Relaxed structures from a DFT study of the intrinsic stacking fault on (111) in a random zinc-blende ZnSe0.5S0.5 alloy

They can include metastable forms and reference structures, such as a clean host or a free molecule. Learned potentials proposed many of the starting structures, and made any amorphous part.

The alloy (36 S, 36 Se and 72 Zn atoms), relaxed in r2SCAN:
144
Lattice="11.7237 -6.7687 0 0 13.5374 0 0 -2.2562 19.165" pbc="T T T"
Zn 1.94 7.913 0.304
Zn 5.805 7.945 0.335
Zn 3.865 11.183 0.316
Zn 11.722 -2.142 0.385
Zn 1.885 1.089 0.37
Zn 9.819 1.155 0.44
Zn 11.718 4.492 0.399
Zn 3.925 4.609 0.362
Zn 9.865 -5.68 0.475
Zn 7.741 -2.287 0.451
Zn 5.852 1.12 0.471
Zn 7.918 4.456 0.468
S 9.795 -5.675 2.825
Se 3.902 -2.267 2.762
S 7.821 -2.227 2.787
Se 11.687 -2.243 2.833
Se 1.917 1.117 2.8
S 5.921 1.135 2.807
S 9.728 1.137 2.786
Se 3.94 4.512 2.792
S 7.892 4.478 2.818
S 11.664 4.511 2.751
Se 1.922 7.908 2.763
Se 5.899 7.916 2.772
Zn 7.91 -4.456 3.515
Zn 5.906 -1.093 3.529
Zn 11.627 2.297 3.514
Zn 5.98 5.604 3.547
Zn 1.863 -1.19 3.556
Zn 9.696 -1.069 3.606
Zn 3.975 2.19 3.553
Zn 7.837 2.264 3.602
Zn 9.781 5.636 3.61
Zn 11.652 -4.538 3.687
Zn 1.959 5.64 3.678
Zn 3.909 9.007 3.666
Se 11.685 2.254 5.949
Se 7.862 -4.502 5.955
S 11.691 -4.498 6.037
Se 1.91 -1.119 5.997
Se 5.887 -1.116 5.968
S 9.767 -1.133 5.962
Se 3.895 2.267 5.989
S 7.867 2.253 5.964
S 1.938 5.634 6.011
Se 5.874 5.635 5.982
S 9.796 5.625 5.972
S 3.896 8.987 6
Zn 5.819 -3.43 6.739
Zn 11.702 -0.059 6.701
Zn 7.902 6.734 6.746
Zn 1.989 10.11 6.75
Zn 11.64 -6.726 6.83
Zn 9.811 -3.324 6.822
Zn 3.909 -0.002 6.848
Zn 7.901 0.037 6.76
Zn 5.949 3.323 6.755
Zn 1.882 3.416 6.785
Zn 9.723 3.427 6.823
Zn 3.844 6.774 6.788
Se 11.714 -0.015 9.146
S 1.919 3.372 9.131
S 3.875 6.752 9.132
S 11.709 -6.743 9.18
Se 5.87 -3.376 9.175
S 9.795 -3.397 9.177
S 3.886 0.025 9.186
Se 7.832 -0.003 9.206
Se 5.864 3.361 9.19
S 9.779 3.403 9.183
Se 7.859 6.76 9.183
Se 1.937 10.175 9.181
Zn 11.72 -2.321 9.937
Zn 1.945 1.138 9.879
Zn 3.823 4.532 9.876
Zn 5.79 7.841 9.92
Zn 9.835 -5.589 10.008
Zn 7.907 -2.308 10.046
Zn 3.903 -2.17 9.977
Zn 5.796 1.073 10.044
Zn 9.787 1.207 10.036
Zn 7.878 4.47 10.026
Zn 11.66 4.571 9.981
Zn 1.996 7.866 9.964
Se 1.955 1.113 12.332
Se 3.932 4.509 12.323
S 11.675 4.517 12.341
S 9.771 -5.639 12.36
S 7.844 -2.255 12.405
Se 3.912 -2.231 12.419
Se 11.66 -2.25 12.381
S 5.913 1.105 12.392
S 9.74 1.145 12.386
S 7.87 4.479 12.364
Se 1.9 7.922 12.408
Se 5.887 7.892 12.358
Zn 11.661 -6.809 13.11
Zn 5.948 3.348 13.099
Zn 9.784 3.368 13.124
Zn 7.888 6.706 13.098
Zn 5.935 -3.356 13.211
Zn 9.705 -3.445 13.224
Zn 7.842 -0.013 13.167
Zn 3.986 0.067 13.224
Zn 1.942 3.398 13.171
Zn 3.899 6.779 13.213
Zn 1.86 10.228 13.231
Zn 11.618 0.038 13.252
S 7.839 -0.044 15.535
Se 5.873 3.352 15.55
Se 7.819 6.798 15.55
S 9.745 -3.359 15.574
S 5.873 -3.349 15.559
Se 0.017 -0.021 15.554
S 3.958 -0.021 15.56
S 11.67 0.002 15.608
Se 9.81 3.323 15.574
Se 1.924 3.412 15.601
Se 3.875 6.829 15.64
S 1.946 10.166 15.586
Zn 3.914 -2.261 16.27
Zn 7.803 -2.258 16.305
Zn 5.911 1.029 16.322
Zn 2.046 1.09 16.32
Zn 9.789 -5.563 16.365
Zn 11.63 -2.214 16.398
Zn 9.732 1.032 16.429
Zn 3.92 4.526 16.434
Zn 7.851 4.507 16.388
Zn 1.833 7.951 16.389
Zn 5.872 8.006 16.41
Zn 0.053 11.244 16.446
Se 3.895 -2.287 18.724
Se 1.953 1.147 18.75
S 1.897 7.891 18.74
Se 9.767 -5.641 18.8
Se 7.833 -2.258 18.757
S 11.711 -2.201 18.752
Se 5.9 1.134 18.765
S 9.805 1.1 18.785
Se 7.841 4.503 18.818
S 11.72 4.455 18.786
S 3.891 4.562 18.762
S 5.844 7.907 18.753

The alloy (36 S, 36 Se and 72 Zn atoms), relaxed in r2SCAN:
144
Lattice="11.7237 -6.7687 0 0 13.5374 0 1.954 1.1281 19.1648" pbc="T T T"
Zn 1.942 7.913 0.303
Zn 5.803 7.947 0.338
Zn 3.862 11.184 0.323
Zn 11.722 -2.144 0.376
Zn 1.885 1.089 0.367
Zn 9.816 1.151 0.438
Zn 11.723 4.49 0.397
Zn 3.928 4.616 0.362
Zn 7.741 -2.287 0.454
Zn 5.856 1.124 0.48
Zn 7.916 4.453 0.468
Zn 9.869 7.859 0.47
S 11.666 4.509 2.749
S 7.82 -2.229 2.789
Se 11.685 -2.244 2.827
Se 1.917 1.116 2.798
S 5.922 1.135 2.813
S 9.726 1.135 2.785
Se 3.94 4.513 2.792
S 7.89 4.476 2.817
Se 1.92 7.907 2.762
Se 5.897 7.914 2.775
S 9.796 7.862 2.822
Se 3.901 11.269 2.768
Zn 5.907 -1.094 3.531
Zn 11.624 2.296 3.512
Zn 5.979 5.603 3.549
Zn 7.91 9.078 3.515
Zn 9.696 -1.07 3.606
Zn 3.975 2.191 3.552
Zn 7.839 2.265 3.605
Zn 9.782 5.635 3.607
Zn 1.863 12.347 3.557
Zn 11.653 -4.539 3.685
Zn 1.956 5.639 3.677
Zn 3.906 9.004 3.668
Se 11.683 2.258 5.948
S 11.695 -4.498 6.035
Se 5.891 -1.114 5.969
S 9.766 -1.13 5.962
Se 3.899 2.271 5.988
S 7.869 2.258 5.966
S 1.935 5.635 6.011
Se 5.874 5.635 5.983
S 9.798 5.625 5.97
S 3.892 8.985 6.001
Se 7.862 9.033 5.956
Se 1.914 12.421 5.996
Zn 11.7 -0.055 6.702
Zn 7.903 6.73 6.746
Zn 1.987 10.114 6.748
Zn 5.816 10.106 6.734
Zn 9.813 -3.325 6.816
Zn 3.913 0.002 6.846
Zn 7.902 0.044 6.761
Zn 5.951 3.325 6.762
Zn 1.886 3.417 6.784
Zn 9.724 3.43 6.83
Zn 3.843 6.771 6.789
Zn 11.642 6.81 6.828
Se 11.709 -0.008 9.146
S 1.927 3.37 9.13
S 3.875 6.745 9.133
S 9.798 -3.4 9.169
S 3.889 0.03 9.184
Se 7.829 0.014 9.208
Se 5.868 3.36 9.199
S 9.777 3.406 9.193
Se 7.859 6.747 9.182
S 11.711 6.787 9.178
Se 1.93 10.18 9.179
Se 5.861 10.16 9.169
Zn 11.727 -2.319 9.923
Zn 1.943 1.134 9.874
Zn 3.83 4.525 9.89
Zn 5.792 7.836 9.909
Zn 7.904 -2.3 10.007
Zn 11.654 4.568 10
Zn 1.998 7.87 9.953
Zn 9.835 7.94 9.993
Zn 3.894 11.374 9.971
Zn 5.789 1.078 10.066
Zn 9.786 1.215 10.053
Zn 7.878 4.462 10.054
Se 1.95 1.1 12.327
Se 3.945 4.498 12.342
Se 5.896 7.891 12.345
S 9.773 7.881 12.343
S 7.838 -2.237 12.358
Se 11.677 -2.249 12.362
S 5.894 1.108 12.418
S 9.739 1.159 12.407
S 7.869 4.464 12.397
S 11.666 4.512 12.365
Se 1.912 7.933 12.395
Se 3.896 11.32 12.412
Zn 9.692 -3.445 13.133
Zn 7.889 6.704 13.099
Zn 11.662 6.73 13.126
Zn 5.933 10.197 13.149
Zn 7.834 -0.015 13.159
Zn 11.635 0.042 13.224
Zn 5.952 3.34 13.167
Zn 1.943 3.377 13.165
Zn 9.786 3.374 13.199
Zn 3.905 6.785 13.195
Zn 1.862 10.231 13.244
Zn 3.965 0.064 13.263
S 7.822 0.023 15.524
S 5.916 3.34 15.522
Se 9.749 -3.358 15.572
S 3.925 0.014 15.606
S 11.695 0.045 15.576
S 9.794 3.341 15.555
Se 1.976 3.37 15.594
Se 7.826 6.727 15.551
Se 11.752 6.707 15.575
Se 3.878 6.794 15.618
S 1.904 10.168 15.604
Se 5.842 10.215 15.596
Zn 5.889 1.121 16.287
Zn 9.742 1.121 16.301
Zn 7.853 4.404 16.316
Zn 4.023 4.466 16.321
Zn 11.731 -2.166 16.352
Zn 7.81 -2.143 16.423
Zn 2.011 1.082 16.436
Zn 11.689 4.419 16.438
Zn 5.879 7.921 16.421
Zn 9.796 7.884 16.401
Zn 1.859 7.952 16.398
Zn 3.805 11.328 16.38
Se 5.856 1.099 18.734
S 3.856 11.273 18.733
Se 11.717 -2.254 18.793
S 7.793 -2.242 18.76
Se 9.781 1.124 18.754
Se 3.917 4.532 18.751
Se 7.851 4.517 18.761
S 11.761 4.483 18.791
Se 9.793 7.888 18.827
S 1.941 7.955 18.752
S 5.848 7.952 18.753
S 1.952 14.605 18.78

The alloy (36 S, 36 Se and 72 Zn atoms), relaxed in r2SCAN:
144
Lattice="11.7237 -6.7687 0 0 13.5374 0 -1.954 1.1281 19.1647" pbc="T T T"
Zn 1.935 7.913 0.313
Zn 5.803 7.941 0.329
Zn 3.863 11.179 0.325
Zn 7.737 -2.292 0.449
Zn 1.883 1.095 0.37
Zn 9.818 1.155 0.441
Zn -0.002 4.63 0.388
Zn 3.925 4.613 0.355
Zn -0.005 11.262 0.402
Zn 9.87 -5.676 0.471
Zn 5.855 1.114 0.472
Zn 7.922 4.455 0.46
S 7.818 -2.231 2.786
Se 1.919 1.119 2.799
S 5.924 1.132 2.808
S 9.728 1.136 2.786
Se -0.037 4.526 2.836
Se 3.94 4.514 2.787
S 7.896 4.477 2.812
Se 1.919 7.905 2.77
Se 5.898 7.913 2.768
S 9.799 7.864 2.822
S -0.057 11.279 2.752
Se 3.903 11.265 2.769
Zn 7.91 -4.461 3.512
Zn 5.906 -1.095 3.533
Zn 3.979 2.192 3.548
Zn 5.982 5.602 3.542
Zn -0.1 9.066 3.516
Zn 9.693 -1.071 3.605
Zn 7.838 2.266 3.601
Zn 9.783 5.638 3.608
Zn 1.865 12.349 3.555
Zn -0.07 2.23 3.69
Zn 1.959 5.637 3.682
Zn 3.908 9.001 3.67
Se 7.862 -4.505 5.952
Se 5.884 -1.114 5.971
S 9.761 -1.133 5.961
S -0.03 2.271 6.039
Se 3.9 2.274 5.984
S 7.868 2.26 5.964
S 1.933 5.633 6.016
Se 5.877 5.635 5.978
S 9.8 5.629 5.971
Se -0.043 9.024 5.95
S 3.888 8.984 6.004
Se 1.914 12.424 5.994
Zn -0.029 6.71 6.702
Zn 7.904 6.731 6.748
Zn 1.982 10.116 6.747
Zn 5.817 10.103 6.731
Zn 9.81 -3.326 6.82
Zn 3.908 0.01 6.849
Zn 7.898 0.044 6.756
Zn 5.951 3.328 6.762
Zn 1.888 3.413 6.788
Zn 9.722 3.434 6.826
Zn 3.846 6.767 6.786
Zn -0.079 13.581 6.832
S 1.931 3.363 9.135
S 3.883 6.736 9.129
Se -0.02 6.754 9.146
Se 5.87 -3.384 9.164
S 9.799 -3.405 9.174
S -0.008 0.024 9.183
S 3.884 0.043 9.188
Se 7.826 0.011 9.201
Se 5.869 3.364 9.199
S 9.776 3.415 9.188
Se 7.864 6.746 9.185
Se 1.922 10.188 9.177
Zn 3.903 -2.16 9.94
Zn 1.938 1.137 9.909
Zn 0.01 4.44 9.924
Zn 3.828 4.519 9.902
Zn 5.796 7.831 9.914
Zn 2.005 7.868 9.922
Zn 9.84 -5.602 10.005
Zn 7.909 -2.298 10.012
Zn 9.778 1.224 10.037
Zn -0.08 11.351 10.011
Zn 5.793 1.083 10.065
Zn 7.876 4.461 10.058
Se 3.915 -2.21 12.372
S 7.852 -2.231 12.364
Se 1.932 1.102 12.372
S 5.902 1.115 12.417
S 9.725 1.18 12.387
Se -0.032 4.502 12.362
Se 3.939 4.484 12.358
S 7.858 4.462 12.401
Se 1.928 7.929 12.355
Se 5.902 7.881 12.351
S 9.777 7.87 12.356
S -0.085 11.304 12.379
Zn 9.7 -3.457 13.131
Zn 5.937 -3.342 13.126
Zn 7.895 6.693 13.113
Zn -0.096 6.82 13.133
Zn 1.865 10.242 13.143
Zn 7.839 -0.003 13.169
Zn 3.977 0.061 13.237
Zn 5.952 3.34 13.191
Zn 1.949 3.382 13.237
Zn 9.766 3.379 13.228
Zn 3.903 6.777 13.193
Zn -0.076 13.504 13.219
S 7.81 0.036 15.538
Se 9.779 -3.417 15.569
Se 5.864 -3.338 15.57
S 3.919 0.047 15.576
S 1.991 3.345 15.57
S 5.896 3.339 15.551
S 9.74 3.379 15.591
Se 3.903 6.739 15.616
Se 7.861 6.697 15.569
Se -0.044 6.795 15.574
Se 1.912 10.226 15.592
S -0.002 13.528 15.576
Zn 1.95 1.113 16.286
Zn 5.867 1.121 16.302
Zn 3.95 4.395 16.325
Zn 0.084 4.476 16.314
Zn 7.84 -2.159 16.361
Zn 3.902 -2.143 16.406
Zn 9.682 1.172 16.401
Zn 7.8 4.409 16.423
Zn 9.829 7.841 16.442
Zn 1.936 7.932 16.425
Zn 5.908 7.896 16.384
Zn -0.112 11.326 16.401
Se 1.937 1.093 18.736
Se -0.002 4.537 18.745
S -0.057 11.273 18.746
S 3.882 11.289 18.75
Se 7.814 -2.25 18.798
Se 5.882 1.121 18.755
S 9.755 1.185 18.752
Se 3.946 4.512 18.77
S 7.858 4.482 18.782
S 9.77 7.838 18.783
Se 5.893 7.89 18.817
S 1.927 7.954 18.755

The alloy (36 S, 36 Se and 72 Zn atoms), relaxed in r2SCAN:
144
Lattice="11.7237 -6.7687 0 0 13.5374 0 1.954 1.1281 19.1652" pbc="T T T"
Zn 1.95 7.92 0.301
Zn 5.799 7.939 0.329
Zn 3.887 11.196 0.336
Zn 11.691 -2.148 0.38
Zn 1.878 1.089 0.371
Zn 9.819 1.164 0.442
Zn 11.751 4.504 0.393
Zn 3.911 4.602 0.354
Zn 7.725 -2.283 0.453
Zn 5.862 1.124 0.491
Zn 7.932 4.447 0.469
Zn 9.864 7.849 0.463
S 11.676 4.515 2.746
S 7.816 -2.225 2.787
Se 11.677 -2.246 2.829
Se 1.916 1.116 2.799
S 5.925 1.137 2.823
S 9.728 1.142 2.788
Se 3.933 4.51 2.786
S 7.896 4.476 2.818
Se 1.925 7.91 2.762
Se 5.897 7.914 2.765
S 9.798 7.86 2.814
Se 3.911 11.272 2.778
Zn 5.91 -1.091 3.546
Zn 11.63 2.301 3.51
Zn 5.977 5.601 3.536
Zn 7.91 9.078 3.505
Zn 9.692 -1.065 3.606
Zn 3.973 2.191 3.553
Zn 7.841 2.268 3.613
Zn 9.787 5.635 3.604
Zn 1.869 12.349 3.561
Zn 11.649 -4.54 3.685
Zn 1.951 5.639 3.672
Zn 3.911 9.004 3.671
Se 11.686 2.258 5.947
Se 7.86 9.034 5.945
S 11.689 -4.499 6.035
Se 5.891 -1.113 5.983
S 9.762 -1.128 5.962
Se 3.895 2.269 5.99
S 7.87 2.26 5.973
S 1.932 5.632 6.008
Se 5.872 5.632 5.973
S 9.799 5.625 5.966
S 3.895 8.983 6.005
Se 1.915 12.422 6
Zn 11.698 -0.055 6.699
Zn 7.901 6.731 6.735
Zn 1.99 10.113 6.749
Zn 5.819 10.104 6.74
Zn 9.806 -3.323 6.813
Zn 7.903 0.046 6.771
Zn 5.948 3.325 6.761
Zn 1.881 3.413 6.784
Zn 9.729 3.432 6.83
Zn 3.843 6.765 6.785
Zn 11.641 6.81 6.828
Zn 3.911 0.003 6.855
Se 11.708 -0.01 9.143
S 1.918 3.359 9.131
S 3.88 6.733 9.131
S 9.788 -3.396 9.166
S 3.891 0.031 9.194
Se 7.835 0.02 9.217
Se 5.866 3.36 9.196
S 9.787 3.414 9.192
Se 7.859 6.751 9.171
S 11.709 6.789 9.177
Se 1.941 10.181 9.18
Se 5.873 10.16 9.175
Zn 11.718 -2.323 9.913
Zn 1.938 1.125 9.883
Zn 3.82 4.51 9.886
Zn 5.793 7.833 9.902
Zn 2.005 7.865 9.932
Zn 7.906 -2.288 10.024
Zn 9.794 1.225 10.049
Zn 7.877 4.467 10.029
Zn 11.67 4.574 9.997
Zn 9.832 7.945 9.983
Zn 3.908 11.371 9.97
Zn 5.794 1.082 10.066
Se 11.659 -2.259 12.345
Se 1.945 1.092 12.337
Se 3.917 4.467 12.334
Se 5.9 7.886 12.334
S 9.761 7.882 12.327
S 7.836 -2.225 12.376
S 5.898 1.114 12.413
S 9.754 1.174 12.399
S 7.868 4.474 12.363
S 11.691 4.521 12.358
Se 1.911 7.924 12.363
Se 3.922 11.327 12.406
Zn 11.657 -4.562 13.134
Zn 5.951 5.583 13.111
Zn 9.771 5.649 13.085
Zn 7.895 9.079 13.106
Zn 5.942 -1.098 13.217
Zn 9.701 -1.052 13.181
Zn 3.958 2.177 13.212
Zn 7.819 2.264 13.155
Zn 11.642 2.323 13.207
Zn 1.939 5.63 13.161
Zn 3.921 9.02 13.179
Zn 1.868 12.361 13.244
S 9.719 -1.069 15.541
S 7.816 2.218 15.51
Se 9.814 5.595 15.535
Se 11.751 -4.522 15.566
S 5.875 -1.097 15.572
S 3.919 2.187 15.561
S 11.693 2.283 15.571
Se 5.875 5.592 15.551
Se 1.912 5.656 15.587
Se 3.883 9.06 15.613
Se 7.829 9.076 15.559
S 1.959 12.397 15.602
Zn 11.6 -2.214 16.344
Zn 5.889 1.135 16.29
Zn 9.758 1.155 16.296
Zn 3.881 4.406 16.317
Zn 7.848 4.399 16.341
Zn 7.812 -2.149 16.389
Zn 2.012 1.074 16.396
Zn 11.8 4.473 16.431
Zn 5.866 7.886 16.41
Zn 9.78 7.869 16.393
Zn 1.861 7.952 16.425
Zn 3.928 11.38 16.381
S 7.793 -2.252 18.739
Se 5.858 1.11 18.743
Se 3.881 4.529 18.75
S 5.842 7.939 18.746
S 3.891 11.288 18.738
Se 11.685 -2.265 18.79
Se 9.788 1.133 18.754
Se 7.855 4.518 18.783
S 11.792 4.496 18.789
Se 9.788 7.875 18.823
S 1.942 7.957 18.775
S 1.955 14.611 18.755

The alloy (36 S, 36 Se and 72 Zn atoms), relaxed in r2SCAN:
144
Lattice="11.7237 -6.7687 0 0 13.5374 0 -1.954 1.1281 19.1644" pbc="T T T"
Zn 3.896 4.617 0.342
Zn 1.943 7.906 0.329
Zn 5.798 7.941 0.307
Zn 3.892 11.181 0.34
Zn 7.739 -2.286 0.444
Zn 1.877 1.102 0.355
Zn 9.834 1.147 0.437
Zn -0.031 4.637 0.403
Zn 0.025 11.254 0.392
Zn 9.854 -5.676 0.479
Zn 5.862 1.122 0.494
Zn 7.925 4.447 0.465
S -0.047 11.278 2.748
S 7.818 -2.228 2.782
Se 1.916 1.121 2.79
S 5.926 1.137 2.825
S 9.733 1.136 2.785
Se -0.049 4.528 2.843
Se 3.929 4.514 2.777
S 7.894 4.477 2.814
Se 1.921 7.904 2.779
Se 5.893 7.912 2.751
S 9.791 7.864 2.824
Se 3.912 11.267 2.78
Zn 7.9 -4.459 3.508
Zn 5.912 -1.092 3.543
Zn 3.973 2.195 3.549
Zn 5.974 5.601 3.53
Zn -0.097 9.068 3.519
Zn 9.687 -1.066 3.614
Zn 7.845 2.267 3.606
Zn 9.787 5.633 3.601
Zn 1.87 12.353 3.555
Zn -0.073 2.228 3.686
Zn 1.953 5.634 3.685
Zn 3.913 9 3.672
Se 7.859 -4.505 5.947
Se 5.892 -1.113 5.981
S 9.762 -1.129 5.967
S -0.034 2.268 6.035
Se 3.896 2.272 5.986
S 7.873 2.26 5.968
S 1.933 5.631 6.018
Se 5.872 5.633 5.967
S 9.801 5.624 5.965
Se -0.037 9.026 5.954
S 3.897 8.983 6.006
Se 1.919 12.423 5.996
Zn -0.026 6.712 6.706
Zn 7.901 6.728 6.734
Zn 1.991 10.115 6.749
Zn 5.82 10.105 6.742
Zn 9.807 -3.325 6.813
Zn 7.903 0.048 6.77
Zn 5.951 3.326 6.754
Zn 1.881 3.411 6.788
Zn 9.728 3.433 6.832
Zn 3.845 6.766 6.787
Zn -0.08 13.577 6.827
Zn 3.914 0.006 6.853
S 1.916 3.36 9.134
S 3.877 6.736 9.131
Se -0.019 6.76 9.15
Se 5.874 -3.381 9.176
S 9.788 -3.398 9.167
S -0.013 0.018 9.177
S 3.892 0.036 9.193
Se 7.833 0.02 9.215
Se 5.867 3.363 9.19
S 9.785 3.416 9.194
Se 7.857 6.748 9.17
Se 1.936 10.183 9.181
Zn 1.937 1.126 9.886
Zn -0.007 4.446 9.918
Zn 3.821 4.513 9.878
Zn 5.793 7.83 9.905
Zn 2.002 7.867 9.935
Zn 9.833 -5.597 9.977
Zn 7.907 -2.287 10.022
Zn 3.908 -2.164 9.959
Zn 7.876 4.465 10.035
Zn -0.059 11.343 10.005
Zn 5.797 1.087 10.064
Zn 9.788 1.229 10.052
Se 1.942 1.097 12.34
Se 3.926 4.472 12.323
Se 5.903 7.878 12.337
S 9.763 7.873 12.319
Se 3.924 -2.212 12.392
S 7.84 -2.224 12.373
S 5.911 1.122 12.412
S 9.746 1.182 12.402
Se -0.064 4.512 12.352
S 7.872 4.469 12.371
Se 1.908 7.926 12.367
S -0.045 11.29 12.369
Zn 7.903 -4.462 13.09
Zn -0.079 2.206 13.137
Zn 5.959 5.573 13.12
Zn 9.76 5.652 13.11
Zn 5.939 -1.093 13.2
Zn 9.702 -1.039 13.178
Zn 3.967 2.183 13.193
Zn 7.823 2.27 13.193
Zn 1.95 5.627 13.157
Zn 3.925 9.021 13.17
Zn -0.089 9.087 13.214
Zn 1.869 12.355 13.226
Se 7.84 -4.468 15.539
S 9.716 -1.042 15.537
S 3.937 2.197 15.538
S 5.869 -1.084 15.552
Se -0.004 2.239 15.569
S 7.821 2.231 15.558
Se 1.936 5.642 15.583
Se 5.89 5.57 15.562
Se 9.784 5.604 15.569
S -0.041 9.043 15.577
Se 3.896 9.062 15.603
S 1.962 12.385 15.578
Zn 7.803 -2.153 16.33
Zn 2.025 1.081 16.308
Zn 5.884 1.134 16.303
Zn 3.901 4.395 16.347
Zn -0.125 4.567 16.304
Zn 3.941 -2.155 16.372
Zn 9.753 1.161 16.369
Zn 7.841 4.402 16.448
Zn 1.87 7.948 16.389
Zn 5.883 7.873 16.374
Zn 0.068 11.25 16.399
Zn 9.756 7.875 16.464
S 3.896 -2.245 18.729
S 9.772 1.183 18.735
Se -0.047 4.55 18.74
S 1.917 7.954 18.731
S -0.011 11.261 18.749
Se 7.802 -2.256 18.778
Se 1.951 1.098 18.756
Se 5.884 1.133 18.759
Se 3.932 4.518 18.788
S 7.876 4.48 18.8
S 9.755 7.839 18.799
Se 5.887 7.877 18.811

The alloy (36 S, 36 Se and 72 Zn atoms), relaxed in r2SCAN:
144
Lattice="11.7237 -6.7687 0 0 13.5374 0 0 -2.2562 19.1648" pbc="T T T"
Zn 1.942 7.902 0.305
Zn 5.802 7.906 0.323
Zn 3.876 11.194 0.319
Zn 7.73 -2.291 0.449
Zn 11.709 -2.147 0.385
Zn 1.881 1.103 0.367
Zn 9.816 1.179 0.439
Zn 3.915 4.6 0.366
Zn 0.005 11.272 0.397
Zn 9.868 -5.704 0.475
Zn 5.858 1.15 0.487
Zn 7.926 4.453 0.472
S 11.669 4.514 2.749
S 9.794 -5.685 2.823
Se 3.909 -2.265 2.768
S 7.817 -2.226 2.787
Se 11.682 -2.246 2.833
Se 1.912 1.12 2.797
S 5.923 1.144 2.82
S 9.73 1.146 2.786
Se 3.934 4.507 2.792
S 7.894 4.474 2.818
Se 1.926 7.903 2.765
Se 5.898 7.902 2.761
Zn 7.906 -4.461 3.504
Zn 5.908 -1.087 3.536
Zn 11.632 2.3 3.512
Zn 5.978 5.596 3.543
Zn 1.868 -1.188 3.555
Zn 9.693 -1.063 3.601
Zn 3.97 2.189 3.558
Zn 7.842 2.268 3.613
Zn 9.784 5.631 3.613
Zn 11.647 -4.542 3.688
Zn 1.953 5.637 3.681
Zn 3.914 9.004 3.662
Se 7.86 -4.504 5.945
Se 11.687 2.26 5.949
S 11.689 -4.499 6.036
Se 1.917 -1.115 5.996
Se 5.89 -1.111 5.976
S 9.763 -1.127 5.958
Se 3.894 2.271 5.993
S 7.87 2.261 5.973
S 1.932 5.633 6.014
Se 5.872 5.634 5.978
S 9.8 5.624 5.973
S 3.898 8.985 5.999
Zn 5.821 -3.43 6.737
Zn 11.697 -0.054 6.7
Zn 7.902 6.731 6.738
Zn 1.993 10.113 6.746
Zn 11.645 -6.728 6.829
Zn 9.806 -3.322 6.81
Zn 7.903 0.046 6.766
Zn 5.948 3.326 6.761
Zn 1.88 3.414 6.788
Zn 9.728 3.431 6.834
Zn 3.843 6.769 6.786
Zn 3.912 0.004 6.855
Se 11.705 -0.008 9.144
S 1.916 3.361 9.135
S 3.876 6.736 9.131
S 11.713 -6.751 9.179
Se 5.878 -3.381 9.173
S 9.791 -3.396 9.164
S 3.89 0.031 9.194
Se 7.833 0.019 9.213
Se 5.863 3.364 9.196
S 9.782 3.412 9.195
Se 7.86 6.748 9.174
Se 1.94 10.175 9.178
Zn 11.718 -2.319 9.915
Zn 1.939 1.128 9.889
Zn 3.818 4.515 9.886
Zn 5.793 7.829 9.899
Zn 2 7.862 9.941
Zn 9.835 -5.594 9.978
Zn 7.912 -2.287 10.023
Zn 3.91 -2.17 9.96
Zn 7.873 4.465 10.039
Zn 11.667 4.569 9.992
Zn 5.795 1.086 10.06
Zn 9.789 1.223 10.052
S 9.763 -5.654 12.32
Se 11.662 -2.248 12.348
Se 1.943 1.105 12.343
Se 3.917 4.478 12.334
Se 5.9 7.877 12.33
Se 3.925 -2.217 12.392
S 7.849 -2.221 12.375
S 5.906 1.126 12.405
S 9.753 1.173 12.403
S 7.863 4.471 12.374
S 11.682 4.512 12.353
Se 1.905 7.917 12.376
Zn 7.892 -4.461 13.09
Zn 11.646 -4.546 13.135
Zn 5.947 5.58 13.131
Zn 9.767 5.651 13.08
Zn 1.862 -1.18 13.208
Zn 5.945 -1.089 13.182
Zn 9.712 -1.044 13.202
Zn 3.969 2.191 13.206
Zn 7.828 2.261 13.176
Zn 11.636 2.316 13.22
Zn 1.942 5.622 13.188
Zn 3.923 9.011 13.17
Se 7.813 -4.466 15.54
S 5.882 -1.078 15.529
S 7.84 2.207 15.536
Se 9.806 5.6 15.528
Se 11.721 -4.497 15.566
S 1.951 -1.146 15.558
S 9.738 -1.056 15.567
S 3.944 2.209 15.554
S 11.684 2.271 15.587
Se 1.919 5.635 15.62
Se 5.872 5.585 15.577
Se 3.886 9.047 15.602
Zn 3.942 -2.148 16.298
Zn 7.805 -2.148 16.331
Zn 2.014 1.086 16.285
Zn 5.899 1.133 16.296
Zn 9.756 -5.664 16.39
Zn 11.601 -2.205 16.42
Zn 9.766 1.149 16.392
Zn 3.891 4.405 16.394
Zn 7.855 4.393 16.353
Zn 1.863 7.946 16.418
Zn 5.868 7.886 16.431
Zn 0.071 11.245 16.405
Se 3.906 -2.261 18.75
Se 1.942 1.155 18.726
S 3.879 4.539 18.734
Se 9.752 -5.663 18.822
Se 7.829 -2.245 18.777
S 11.699 -2.2 18.771
S 9.82 1.122 18.763
Se 5.901 1.156 18.752
Se 7.849 4.482 18.793
S 1.91 7.889 18.764
S 5.839 7.877 18.77
S 0.007 11.227 18.758
